Relaxed crystal structures

VB2O4 (Pccn), relaxed in r2SCAN+U:
{"group": "Pccn", "cell": {"a": 7.268, "b": 7.671, "c": 8.387}, "sites": [["V", "8e", 0.0003, 0.2431, 0.1261], ["B", "8e", 0.1824, 0.5856, 0.1481], ["B", "8e", 0.2153, 0.0874, 0.3985], ["O", "4c", 0.25, 0.25, 0.4882], ["O", "4d", 0.25, 0.75, 0.2304], ["O", "8e", 0.0137, 0.1185, 0.3741], ["O", "8e", 0.1906, 0.072, 0.7483], ["O", "8e", 0.2261, 0.561, 0.4967]]}
